Relaxed structures from a DFT study of these cases:
- tricarbonyl(cycloheptatriene)molybdenum adsorbed on β-Si3N4(0001) with 6.0 OH and 6.0 NH per nm²
- the reaction O-H* + Mo(cht)(CO)3 → O-Mo(CO)3(cht·H)* (Mo(cht)(CO)3 = tricarbonyl(cycloheptatriene)molybdenum) on β-Si3N4(0001) with 6.0 OH and 6.0 NH per nm²
- the reaction Mo(cht)(CO)3 → Mo(cht)(CO)2* + CO (Mo(cht)(CO)3 = tricarbonyl(cycloheptatriene)molybdenum) on β-Si3N4(0001) with 6.0 OH and 6.0 NH per nm²

They can include metastable forms and reference structures, such as a clean host or a free molecule. Learned potentials proposed many of the starting structures, and made any amorphous part.

A slab (C10H44MoN60O12Si45), relaxed in r2SCAN+rVV10 with the first 60 atoms held:
172
Lattice="13.1581 0 0 -6.5791 11.3953 0 0 0 30" pbc="T T F"
H 10.907 0.976 6
H 6.859 1.361 6
H 1.971 1.461 6
H 4.328 4.775 6
H 0.28 5.159 6
H 8.55 5.26 6
H -2.251 8.573 6
H 6.859 8.958 6
H 1.971 9.058 6
H 4.546 1.866 6.36
H -0.657 2.727 6.36
H 9.268 3.005 6.359
H -2.033 5.664 6.36
H 5.922 6.525 6.36
H 2.69 6.803 6.359
H 4.546 9.463 6.36
H -0.657 10.323 6.36
H -3.89 10.602 6.359
N 8.772 0 7.197
Si 10.487 0.212 7.197
Si 7.731 1.378 7.197
Si 1.52 2.207 7.197
N -0.203 2.392 7.197
N 4.609 2.426 7.197
N 8.752 2.779 7.197
N 2.193 3.798 7.197
Si 3.908 4.011 7.197
Si 1.152 5.177 7.197
Si 8.099 6.006 7.197
N -1.97 6.225 7.197
N 6.376 6.19 7.197
N 2.173 6.577 7.197
N -4.386 7.597 7.197
Si -2.672 7.809 7.197
Si 7.731 8.975 7.197
Si 1.52 9.804 7.197
N -0.203 9.989 7.197
N 4.609 10.023 7.197
N -4.406 10.375 7.197
N 4.386 0 8.649
N 10.985 1.02 8.649
N 1.97 1.372 8.649
N 6.782 1.406 8.649
Si 5.059 1.591 8.649
Si -1.152 2.42 8.649
Si 9.251 3.586 8.649
N -2.193 3.798 8.649
N 4.406 4.818 8.649
N 0.203 5.205 8.649
N 8.549 5.171 8.649
Si -1.52 5.39 8.649
Si 5.427 6.218 8.649
Si 2.672 7.384 8.649
N 4.386 7.597 8.649
N -2.173 8.617 8.649
N 1.97 8.969 8.649
N 6.782 9.003 8.649
Si 5.059 9.188 8.649
Si -1.152 10.017 8.649
Si -3.908 11.183 8.649
N 8.771 0.001 10.125
Si 10.492 0.199 10.098
Si 7.741 1.394 10.098
Si 1.507 2.208 10.098
N -0.219 2.395 10.098
N 4.615 2.407 10.102
N 8.768 2.791 10.099
N 2.196 3.796 10.112
Si 3.915 3.995 10.097
Si 1.162 5.184 10.098
Si 8.082 6.008 10.099
N -1.961 6.211 10.099
N 6.356 6.198 10.1
N 2.184 6.59 10.104
N 8.769 7.596 10.117
Si -2.668 7.796 10.096
Si 7.739 8.988 10.099
Si 1.503 9.806 10.098
N -0.222 9.993 10.102
N 4.61 10.004 10.099
N -4.395 10.389 10.1
N 10.997 0.997 11.549
N 1.942 1.373 11.549
N 4.419 4.79 11.549
N 8.517 5.173 11.548
N -2.182 8.602 11.543
N 6.795 9.027 11.549
N 6.801 1.434 11.552
Si 5.078 1.585 11.566
Si -1.163 2.41 11.56
Si 9.255 3.614 11.556
N 0.227 5.211 11.55
Si -1.492 5.395 11.566
Si 5.414 6.203 11.565
Si 2.657 7.402 11.571
N 1.941 8.977 11.553
Si 5.076 9.181 11.561
Si -1.171 9.999 11.564
Si -3.915 11.199 11.566
N 4.386 0 11.661
N -2.185 3.804 11.654
N 4.379 7.595 11.67
N -2.001 6.27 12.94
Si 10.472 0.225 13.013
Si 7.74 1.378 13.009
Si 1.535 2.216 13.014
N -0.17 2.419 12.97
N 4.575 2.436 12.98
N 8.78 2.737 12.959
Si 3.893 4.012 13.013
Si 1.148 5.151 13.02
Si 8.119 6.012 13.02
N 6.409 6.216 12.97
N 2.159 6.541 12.988
Si -2.701 7.816 13.007
Si 7.728 8.96 13.018
Si 1.531 9.824 13.013
N -0.169 10.016 12.969
N 4.562 10.041 12.966
N -4.404 10.334 12.974
N 2.199 3.794 13.114
N 8.759 7.598 13.139
N 8.772 0.009 13.158
H 4.109 1.814 13.643
H 9.551 2.65 13.62
H -0.482 3.123 13.637
H 2.939 6.435 13.638
H 6.111 6.938 13.626
H 4.092 9.418 13.622
H -3.639 10.253 13.645
H -2.22 5.673 13.731
H -0.506 10.694 13.651
H 11.848 1.395 14.249
H 6.009 1.965 14.214
H 8.443 4.225 14.226
H 5.261 5.212 14.22
H 6.013 9.566 14.227
H 1.898 0.457 14.286
O 10.931 1.08 14.328
O 2.05 1.413 14.333
O 6.784 1.388 14.33
O 4.349 4.888 14.315
O 0.191 5.035 14.333
O 8.611 5.176 14.33
H 1.859 8.051 14.25
O -2.278 8.682 14.32
H -1.347 8.945 14.31
O 6.737 8.925 14.317
O 2.073 8.997 14.319
H -0.116 5.842 14.762
O -2.077 11.378 15.528
H 8.384 0.166 15.807
O -0.097 7.345 16.008
C -1.397 10.838 16.291
C -0.137 8.342 16.607
H 2.601 9.55 16.71
C 8.224 0.018 16.866
H 7.483 1.996 16.982
C 2.106 10.228 17.396
Mo -0.227 9.993 17.64
C 7.799 1.217 17.674
H 8.639 1.617 18.256
C -1.835 9.183 18.444
C 6.639 0.868 18.573
H 5.797 1.55 18.578
C 1.86 9.702 18.708
O -2.763 8.668 18.896
H 2.34 8.757 18.936
C 0.08 11.309 19.568
C 0.956 10.174 19.668
H -0.725 11.329 20.295
H 0.828 9.555 20.547

A slab (C10H44MoN60O12Si45), relaxed in r2SCAN+rVV10 with the first 60 atoms held:
172
Lattice="13.1581 0 0 -6.5791 11.3953 0 0 0 30" pbc="T T F"
H 10.907 0.976 6
H 6.859 1.361 6
H 1.971 1.461 6
H 4.328 4.775 6
H 0.28 5.159 6
H 8.55 5.26 6
H -2.251 8.573 6
H 6.859 8.958 6
H 1.971 9.058 6
H 4.546 1.866 6.36
H -0.657 2.727 6.36
H 9.268 3.005 6.359
H -2.033 5.664 6.36
H 5.922 6.525 6.36
H 2.69 6.803 6.359
H 4.546 9.463 6.36
H -0.657 10.323 6.36
H -3.89 10.602 6.359
N 8.772 0 7.197
Si 10.487 0.212 7.197
Si 7.731 1.378 7.197
Si 1.52 2.207 7.197
N -0.203 2.392 7.197
N 4.609 2.426 7.197
N 8.752 2.779 7.197
N 2.193 3.798 7.197
Si 3.908 4.011 7.197
Si 1.152 5.177 7.197
Si 8.099 6.006 7.197
N -1.97 6.225 7.197
N 6.376 6.19 7.197
N 2.173 6.577 7.197
N -4.386 7.597 7.197
Si -2.672 7.809 7.197
Si 7.731 8.975 7.197
Si 1.52 9.804 7.197
N -0.203 9.989 7.197
N 4.609 10.023 7.197
N -4.406 10.375 7.197
N 4.386 0 8.649
N 10.985 1.02 8.649
N 1.97 1.372 8.649
N 6.782 1.406 8.649
Si 5.059 1.591 8.649
Si -1.152 2.42 8.649
Si 9.251 3.586 8.649
N -2.193 3.798 8.649
N 4.406 4.818 8.649
N 0.203 5.205 8.649
N 8.549 5.171 8.649
Si -1.52 5.39 8.649
Si 5.427 6.218 8.649
Si 2.672 7.384 8.649
N 4.386 7.597 8.649
N -2.173 8.617 8.649
N 1.97 8.969 8.649
N 6.782 9.003 8.649
Si 5.059 9.188 8.649
Si -1.152 10.017 8.649
Si -3.908 11.183 8.649
Si 10.488 0.199 10.099
Si 7.737 1.39 10.098
Si 1.506 2.211 10.096
N -0.22 2.391 10.099
N 4.615 2.41 10.1
N 8.762 2.791 10.098
N 2.194 3.801 10.116
Si 3.914 3.997 10.099
Si 1.162 5.19 10.098
Si 8.084 6.008 10.098
N -1.967 6.205 10.099
N 6.359 6.199 10.1
N 2.19 6.59 10.1
N -4.385 7.597 10.124
Si -2.664 7.794 10.098
Si 7.741 8.989 10.098
Si 1.503 9.806 10.097
N -0.223 9.993 10.102
N 4.616 10.007 10.104
N -4.393 10.389 10.102
N 2.19 11.394 10.112
N 1.96 1.386 11.543
N 6.798 1.43 11.549
N 4.419 4.795 11.549
N 0.221 5.23 11.547
N 8.523 5.172 11.549
N 1.939 8.972 11.549
N 10.98 0.996 11.551
Si 5.077 1.59 11.567
Si -1.161 2.394 11.566
Si 9.248 3.6 11.56
Si -1.498 5.371 11.556
Si 5.413 6.207 11.561
Si 2.664 7.404 11.565
N -2.159 8.587 11.551
N 6.803 9.024 11.553
Si 5.082 9.191 11.571
Si -1.166 10.004 11.566
Si -3.913 11.208 11.564
N 4.386 0.001 11.661
N 10.966 3.789 11.654
N 4.387 7.603 11.67
N -0.15 2.397 12.941
Si 10.466 0.228 13.02
Si 7.731 1.361 13.014
Si 1.54 2.229 13.007
N 4.573 2.446 12.974
N 8.759 2.737 12.969
Si 3.895 4.021 13.018
Si 1.146 5.156 13.02
Si 8.117 6.012 13.012
N -2.016 6.222 12.959
N 6.415 6.222 12.966
N 2.174 6.536 12.97
Si -2.676 7.802 13.009
Si 7.743 8.956 13.013
Si 1.529 9.817 13.013
N -0.177 10.014 12.979
N 4.585 10.053 12.988
N -4.399 10.332 12.969
N 2.2 3.809 13.139
N 2.187 11.393 13.115
N -4.378 7.592 13.157
H 4.121 1.823 13.646
H 9.525 2.654 13.637
H -2.479 5.598 13.619
H 2.948 6.434 13.626
H 6.111 6.941 13.623
H 4.105 9.43 13.639
H -3.643 10.283 13.65
H -0.485 10.726 13.644
H -0.554 2.895 13.728
H 8.443 4.237 14.249
H 5.277 5.203 14.229
H -0.563 5.767 14.225
H 1.881 8.032 14.221
H -1.303 9.006 14.215
H 1.845 0.489 14.303
O 10.845 1.112 14.337
O 6.78 1.316 14.334
O 2.076 1.429 14.319
H 6.027 1.924 14.289
O 4.359 4.897 14.317
O 0.175 5.145 14.329
O 8.629 5.187 14.327
O -2.19 8.623 14.331
O 6.758 8.901 14.32
O 2.059 8.984 14.315
H 6.045 9.559 14.253
H 11.706 0.989 14.751
O -2.258 11.307 15.49
H -4.114 7.843 15.783
O 13.003 0.226 16.037
C -3.057 10.983 16.261
C -5.842 11.158 16.622
H 6.937 8.205 16.748
C -4.129 8.053 16.844
H -2.053 7.646 16.91
C 7.793 8.275 17.41
C -2.865 7.791 17.621
Mo -4.352 10.395 17.627
H -2.95 6.872 18.214
C 2.377 0.791 18.434
C -2.534 8.971 18.5
H -1.516 9.341 18.469
C 7.509 8.752 18.732
O 2.424 1.849 18.89
H 6.46 8.83 18.993
C -3.328 9.448 19.522
C -4.748 9.283 19.665
H -2.872 10.128 20.234
H -5.186 9.712 20.559

A slab (C10H44MoN60O12Si45), relaxed in r2SCAN+rVV10 with the first 60 atoms held:
172
Lattice="13.1581 0 0 -6.5791 11.3953 0 0 0 30" pbc="T T F"
H 10.907 0.976 6
H 6.859 1.361 6
H 1.971 1.461 6
H 4.328 4.775 6
H 0.28 5.159 6
H 8.55 5.26 6
H -2.251 8.573 6
H 6.859 8.958 6
H 1.971 9.058 6
H 4.546 1.866 6.36
H -0.657 2.727 6.36
H 9.268 3.005 6.359
H -2.033 5.664 6.36
H 5.922 6.525 6.36
H 2.69 6.803 6.359
H 4.546 9.463 6.36
H -0.657 10.323 6.36
H -3.89 10.602 6.359
N 8.772 0 7.197
Si 10.487 0.212 7.197
Si 7.731 1.378 7.197
Si 1.52 2.207 7.197
N -0.203 2.392 7.197
N 4.609 2.426 7.197
N 8.752 2.779 7.197
N 2.193 3.798 7.197
Si 3.908 4.011 7.197
Si 1.152 5.177 7.197
Si 8.099 6.006 7.197
N -1.97 6.225 7.197
N 6.376 6.19 7.197
N 2.173 6.577 7.197
N -4.386 7.597 7.197
Si -2.672 7.809 7.197
Si 7.731 8.975 7.197
Si 1.52 9.804 7.197
N -0.203 9.989 7.197
N 4.609 10.023 7.197
N -4.406 10.375 7.197
N 4.386 0 8.649
N 10.985 1.02 8.649
N 1.97 1.372 8.649
N 6.782 1.406 8.649
Si 5.059 1.591 8.649
Si -1.152 2.42 8.649
Si 9.251 3.586 8.649
N -2.193 3.798 8.649
N 4.406 4.818 8.649
N 0.203 5.205 8.649
N 8.549 5.171 8.649
Si -1.52 5.39 8.649
Si 5.427 6.218 8.649
Si 2.672 7.384 8.649
N 4.386 7.597 8.649
N -2.173 8.617 8.649
N 1.97 8.969 8.649
N 6.782 9.003 8.649
Si 5.059 9.188 8.649
Si -1.152 10.017 8.649
Si -3.908 11.183 8.649
Si 10.494 0.197 10.098
Si 7.741 1.387 10.099
Si 1.502 2.21 10.098
N -0.224 2.399 10.1
N 4.618 2.412 10.099
N 8.763 2.792 10.103
N 2.19 3.797 10.116
Si 3.911 3.997 10.097
Si 1.161 5.19 10.098
Si 8.082 6.009 10.097
N -1.969 6.207 10.099
N 6.357 6.195 10.102
N 2.185 6.59 10.1
N -4.387 7.598 10.125
Si -2.666 7.796 10.098
Si 7.74 8.991 10.098
Si 1.507 9.804 10.099
N -0.219 9.992 10.099
N 4.615 10.004 10.102
N -4.39 10.388 10.099
N 2.196 11.393 10.114
N 1.936 1.374 11.548
N 4.399 4.801 11.544
N 0.217 5.23 11.548
N 10.998 0.99 11.55
N 6.806 1.416 11.552
Si 5.086 1.596 11.566
Si -1.167 2.405 11.564
Si 9.237 3.606 11.568
N 8.522 5.18 11.55
Si -1.502 5.384 11.56
Si 5.41 6.198 11.566
Si 2.665 7.4 11.567
N -2.161 8.593 11.55
N 1.941 8.97 11.55
N 6.801 9.031 11.553
Si 5.077 9.18 11.566
Si -1.163 10.007 11.56
Si -3.904 11.21 11.556
N 4.393 0.006 11.654
N 10.959 3.797 11.666
N 4.387 7.595 11.661
N 4.577 2.467 12.943
Si 10.47 0.213 13.015
Si 7.73 1.357 13.021
Si 1.537 2.214 13.019
N -0.171 2.422 12.97
N 8.744 2.742 12.983
Si 3.878 4.016 13.007
Si 1.151 5.162 13.016
Si 8.113 6.024 13.013
N -2.015 6.242 12.966
N 6.413 6.212 12.969
N 2.177 6.535 12.974
Si -2.686 7.82 13.013
Si 7.74 8.973 13.011
Si 1.533 9.813 13.016
N -0.172 10.017 12.971
N 4.57 10.03 12.979
N -4.375 10.332 12.958
N 2.179 3.798 13.136
N 2.196 11.392 13.12
N -4.385 7.605 13.162
H 9.522 2.64 13.635
H -0.468 3.146 13.624
H -2.492 5.617 13.614
H 2.942 6.456 13.647
H 4.105 9.406 13.642
H -3.604 10.247 13.618
H -0.484 10.722 13.638
H 4.324 1.864 13.72
H 6.069 6.874 13.663
H 1.861 0.427 14.227
H 11.841 1.414 14.217
H 8.449 4.25 14.249
H -0.568 5.764 14.219
H 6.006 9.57 14.202
O 10.93 1.088 14.316
O 6.782 1.26 14.346
O 2.032 1.377 14.328
O 4.289 4.879 14.323
O 0.16 5.127 14.315
H 5.223 5.127 14.343
O 8.673 5.194 14.308
H 1.903 8.055 14.292
O -2.227 8.671 14.332
H -1.311 8.987 14.256
O 2.049 9.012 14.335
O 6.782 8.996 14.33
H 6.418 2.075 14.708
O 4.485 7.523 15.493
O 6.475 3.709 15.981
H -4.672 8.34 16.014
C 5.252 7.103 16.253
H 9.461 6.262 16.419
C 6.49 4.704 16.586
C 8.293 7.916 16.991
C 8.884 6.671 17.238
H 6.79 9.394 17.279
Mo 6.555 6.401 17.549
C 7.334 8.611 17.799
H 9.003 4.775 18.21
C 8.681 5.8 18.36
C 5.052 5.806 18.694
C 6.941 8.297 19.083
O 4.209 5.472 19.403
C 7.984 6.091 19.515
H 6.095 8.842 19.484
C 7.772 7.488 20.049
H 7.789 5.264 20.187
H -4.425 7.979 20.246
H 7.244 7.423 20.999

A slab (C10H44MoN60O12Si45), relaxed in r2SCAN+rVV10 with the first 60 atoms held:
172
Lattice="13.1581 0 0 -6.5791 11.3953 0 0 0 30" pbc="T T F"
H 10.907 0.976 6
H 6.859 1.361 6
H 1.971 1.461 6
H 4.328 4.775 6
H 0.28 5.159 6
H 8.55 5.26 6
H -2.251 8.573 6
H 6.859 8.958 6
H 1.971 9.058 6
H 4.546 1.866 6.36
H -0.657 2.727 6.36
H 9.268 3.005 6.359
H -2.033 5.664 6.36
H 5.922 6.525 6.36
H 2.69 6.803 6.359
H 4.546 9.463 6.36
H -0.657 10.323 6.36
H -3.89 10.602 6.359
N 8.772 0 7.197
Si 10.487 0.212 7.197
Si 7.731 1.378 7.197
Si 1.52 2.207 7.197
N -0.203 2.392 7.197
N 4.609 2.426 7.197
N 8.752 2.779 7.197
N 2.193 3.798 7.197
Si 3.908 4.011 7.197
Si 1.152 5.177 7.197
Si 8.099 6.006 7.197
N -1.97 6.225 7.197
N 6.376 6.19 7.197
N 2.173 6.577 7.197
N -4.386 7.597 7.197
Si -2.672 7.809 7.197
Si 7.731 8.975 7.197
Si 1.52 9.804 7.197
N -0.203 9.989 7.197
N 4.609 10.023 7.197
N -4.406 10.375 7.197
N 4.386 0 8.649
N 10.985 1.02 8.649
N 1.97 1.372 8.649
N 6.782 1.406 8.649
Si 5.059 1.591 8.649
Si -1.152 2.42 8.649
Si 9.251 3.586 8.649
N -2.193 3.798 8.649
N 4.406 4.818 8.649
N 0.203 5.205 8.649
N 8.549 5.171 8.649
Si -1.52 5.39 8.649
Si 5.427 6.218 8.649
Si 2.672 7.384 8.649
N 4.386 7.597 8.649
N -2.173 8.617 8.649
N 1.97 8.969 8.649
N 6.782 9.003 8.649
Si 5.059 9.188 8.649
Si -1.152 10.017 8.649
Si -3.908 11.183 8.649
N 8.771 0 10.116
Si 10.491 0.199 10.099
Si 7.74 1.391 10.097
Si 1.504 2.209 10.102
N -0.222 2.392 10.103
N 4.609 2.407 10.098
N 8.763 2.793 10.101
N 2.192 3.798 10.12
Si 3.913 3.997 10.097
Si 1.161 5.19 10.098
Si 8.084 6.008 10.099
N -1.968 6.206 10.098
N 6.359 6.198 10.099
N 2.19 6.588 10.1
N -4.387 7.599 10.121
Si -2.667 7.793 10.096
Si 7.739 8.99 10.099
Si 1.505 9.806 10.098
N -0.221 9.993 10.1
N 4.613 10.006 10.1
N -4.396 10.393 10.102
N 6.796 1.428 11.545
N 4.421 4.791 11.545
N 0.22 5.229 11.544
N -2.166 8.591 11.546
N 1.942 8.97 11.548
N 10.991 0.992 11.553
N 1.943 1.382 11.566
Si 5.077 1.584 11.558
Si -1.169 2.401 11.568
Si 9.241 3.606 11.568
N 8.521 5.178 11.552
Si -1.501 5.38 11.561
Si 5.415 6.205 11.561
Si 2.667 7.401 11.565
N 6.8 9.034 11.553
Si 5.078 9.186 11.564
Si -1.166 9.999 11.56
Si -3.914 11.206 11.564
N 10.962 3.795 11.658
N 4.388 7.598 11.66
N -2.193 11.393 11.66
Si 10.461 0.218 13.017
Si 7.73 1.357 13.012
Si 1.52 2.241 13.019
N -0.174 2.42 12.97
N 4.558 2.436 12.962
N 8.75 2.735 12.971
Si 3.896 4.021 13.014
Si 1.145 5.169 13.017
Si 8.118 6.024 13.018
N -2.029 6.235 12.956
N 6.416 6.229 12.965
N 2.181 6.533 12.967
Si -2.688 7.812 13.011
Si 7.732 8.971 13.02
Si 1.532 9.808 13.014
N -0.173 10.008 12.971
N 4.567 10.038 12.974
N -4.398 10.349 12.977
N 2.195 3.809 13.146
N 2.182 11.389 13.123
N -4.387 7.611 13.151
H 4.107 1.814 13.632
H 9.51 2.653 13.649
H -2.464 5.614 13.638
H 6.102 6.932 13.633
H 4.095 9.418 13.632
H -3.621 10.251 13.632
H -0.47 10.735 13.622
H -0.516 3.078 13.67
H 2.924 6.463 13.661
H 6.012 1.962 14.208
H 5.319 5.182 14.192
H -1.282 8.974 14.206
H 6.007 9.565 14.221
H 1.94 0.451 14.269
O 6.734 1.318 14.308
H 8.448 4.259 14.289
O 4.407 4.866 14.305
O 0.155 5.128 14.301
O 8.638 5.208 14.33
H -0.567 5.771 14.261
H 1.849 8.059 14.326
O -2.199 8.667 14.311
O 6.751 8.947 14.326
O 2.063 9.003 14.329
O 10.837 1.062 14.351
O 2.035 1.418 14.363
H 11.737 1.389 14.455
H -1.862 10.92 15.689
H -3.893 9.635 15.801
O -1.19 3.062 16.043
C -0.111 2.673 16.257
C 2.153 4.026 16.338
O 2.355 5.164 16.28
C -3.842 10.585 16.325
C -2.697 11.301 16.27
H 4.772 1.891 16.456
H -5.996 10.662 16.618
Mo 1.7 2.157 16.71
C 4.062 1.204 16.907
C -5.051 11.032 17.004
C 1.537 0.232 18.245
C 3.605 1.493 18.17
C 1.251 2.89 18.433
H 3.936 2.403 18.655
H 0.605 0.338 18.786
C 2.841 0.468 18.97
H -3.167 10.928 19.045
O 0.96 3.355 19.454
H 2.651 0.84 19.975

A slab (C10H44MoN60O12Si45), relaxed in r2SCAN+rVV10 with the first 60 atoms held:
172
Lattice="13.1581 0 0 -6.5791 11.3953 0 0 0 30" pbc="T T F"
H 10.907 0.976 6
H 6.859 1.361 6
H 1.971 1.461 6
H 4.328 4.775 6
H 0.28 5.159 6
H 8.55 5.26 6
H -2.251 8.573 6
H 6.859 8.958 6
H 1.971 9.058 6
H 4.546 1.866 6.36
H -0.657 2.727 6.36
H 9.268 3.005 6.359
H -2.033 5.664 6.36
H 5.922 6.525 6.36
H 2.69 6.803 6.359
H 4.546 9.463 6.36
H -0.657 10.323 6.36
H -3.89 10.602 6.359
N 8.772 0 7.197
Si 10.487 0.212 7.197
Si 7.731 1.378 7.197
Si 1.52 2.207 7.197
N -0.203 2.392 7.197
N 4.609 2.426 7.197
N 8.752 2.779 7.197
N 2.193 3.798 7.197
Si 3.908 4.011 7.197
Si 1.152 5.177 7.197
Si 8.099 6.006 7.197
N -1.97 6.225 7.197
N 6.376 6.19 7.197
N 2.173 6.577 7.197
N -4.386 7.597 7.197
Si -2.672 7.809 7.197
Si 7.731 8.975 7.197
Si 1.52 9.804 7.197
N -0.203 9.989 7.197
N 4.609 10.023 7.197
N -4.406 10.375 7.197
N 4.386 0 8.649
N 10.985 1.02 8.649
N 1.97 1.372 8.649
N 6.782 1.406 8.649
Si 5.059 1.591 8.649
Si -1.152 2.42 8.649
Si 9.251 3.586 8.649
N -2.193 3.798 8.649
N 4.406 4.818 8.649
N 0.203 5.205 8.649
N 8.549 5.171 8.649
Si -1.52 5.39 8.649
Si 5.427 6.218 8.649
Si 2.672 7.384 8.649
N 4.386 7.597 8.649
N -2.173 8.617 8.649
N 1.97 8.969 8.649
N 6.782 9.003 8.649
Si 5.059 9.188 8.649
Si -1.152 10.017 8.649
Si -3.908 11.183 8.649
N 8.771 0.001 10.12
Si 10.492 0.2 10.098
Si 7.74 1.393 10.098
Si 1.504 2.21 10.099
N -0.221 2.396 10.101
N 4.612 2.407 10.1
N 8.765 2.792 10.101
N 2.193 3.799 10.119
Si 3.913 3.996 10.098
Si 1.16 5.189 10.101
Si 8.084 6.007 10.098
N -1.963 6.206 10.103
N 6.36 6.197 10.096
N 2.186 6.59 10.098
N -4.385 7.596 10.121
Si -2.664 7.793 10.099
Si 7.741 8.987 10.098
Si 1.503 9.807 10.097
N -0.223 9.993 10.101
N 4.614 10.008 10.098
N -4.393 10.389 10.101
N 4.425 4.789 11.547
N 1.94 8.974 11.549
N 6.8 9.027 11.549
N 10.993 0.994 11.551
N 1.942 1.379 11.552
N 6.8 1.434 11.551
Si 5.078 1.583 11.56
Si -1.164 2.405 11.568
Si 9.248 3.606 11.565
N 0.225 5.229 11.557
N 8.515 5.172 11.553
Si -1.497 5.384 11.57
Si 5.411 6.208 11.554
Si 2.667 7.407 11.557
N 4.386 7.601 11.648
N -2.165 8.586 11.554
Si 5.08 9.185 11.559
Si -1.168 9.997 11.564
Si -3.917 11.204 11.565
N -2.192 3.798 11.653
N -2.195 11.393 11.663
Si 10.47 0.215 13.014
Si 7.737 1.363 13.016
Si 1.532 2.226 13.018
N -0.168 2.425 12.972
N 4.569 2.434 12.974
N 8.768 2.737 12.978
Si 3.9 4.019 13.016
Si 1.166 5.166 13.021
Si 8.103 6.021 13.013
N -2.014 6.235 12.974
N 6.401 6.238 12.961
N 2.196 6.536 12.962
Si -2.69 7.807 13.021
Si 7.73 8.96 13.017
Si 1.534 9.813 13.016
N -0.171 10.014 12.97
N 4.564 10.035 12.963
N -4.403 10.334 12.972
N 8.768 0 13.146
N 2.205 3.801 13.138
N 8.768 7.598 13.148
H 4.062 1.817 13.611
H 9.547 2.643 13.633
H 2.964 6.451 13.627
H 6.1 6.962 13.613
H 4.115 9.415 13.636
H -3.632 10.241 13.634
H -0.476 10.73 13.629
H -0.505 3.097 13.664
H -2.417 5.604 13.668
H 5.964 1.93 14.144
H 8.49 4.222 14.192
H 5.283 5.223 14.2
H 1.866 8.035 14.249
H -1.315 8.987 14.245
H 1.865 0.45 14.257
O 10.909 1.062 14.328
O 6.728 1.341 14.305
O 2.068 1.396 14.319
H 11.818 1.392 14.305
O 4.379 4.882 14.315
O 8.569 5.183 14.329
H -0.524 5.725 14.337
O -2.233 8.681 14.324
O 6.755 8.914 14.326
O 2.052 8.985 14.323
H 6.041 9.568 14.287
O 0.244 5.139 14.356
O -2.126 3.842 15.216
H 7.075 3.346 15.883
C 10.464 3.545 16.19
H 8.034 5.331 16.74
H 7.069 1.234 16.857
C 7.366 3.32 16.926
O 11.061 0.251 17.284
C 10.484 1.231 17.465
C 7.355 2.047 17.515
C 7.85 4.553 17.473
Mo 9.524 2.937 17.779
C 7.821 1.684 18.823
C 8.262 4.771 18.773
C 11.023 3.581 18.906
H 7.988 0.622 18.968
H 8.752 5.716 18.973
O -1.308 3.989 19.595
C 8.213 2.532 19.838
C 7.784 3.973 19.962
H 6.695 4.05 20.072
H 8.681 2.073 20.7
H 8.226 4.392 20.866
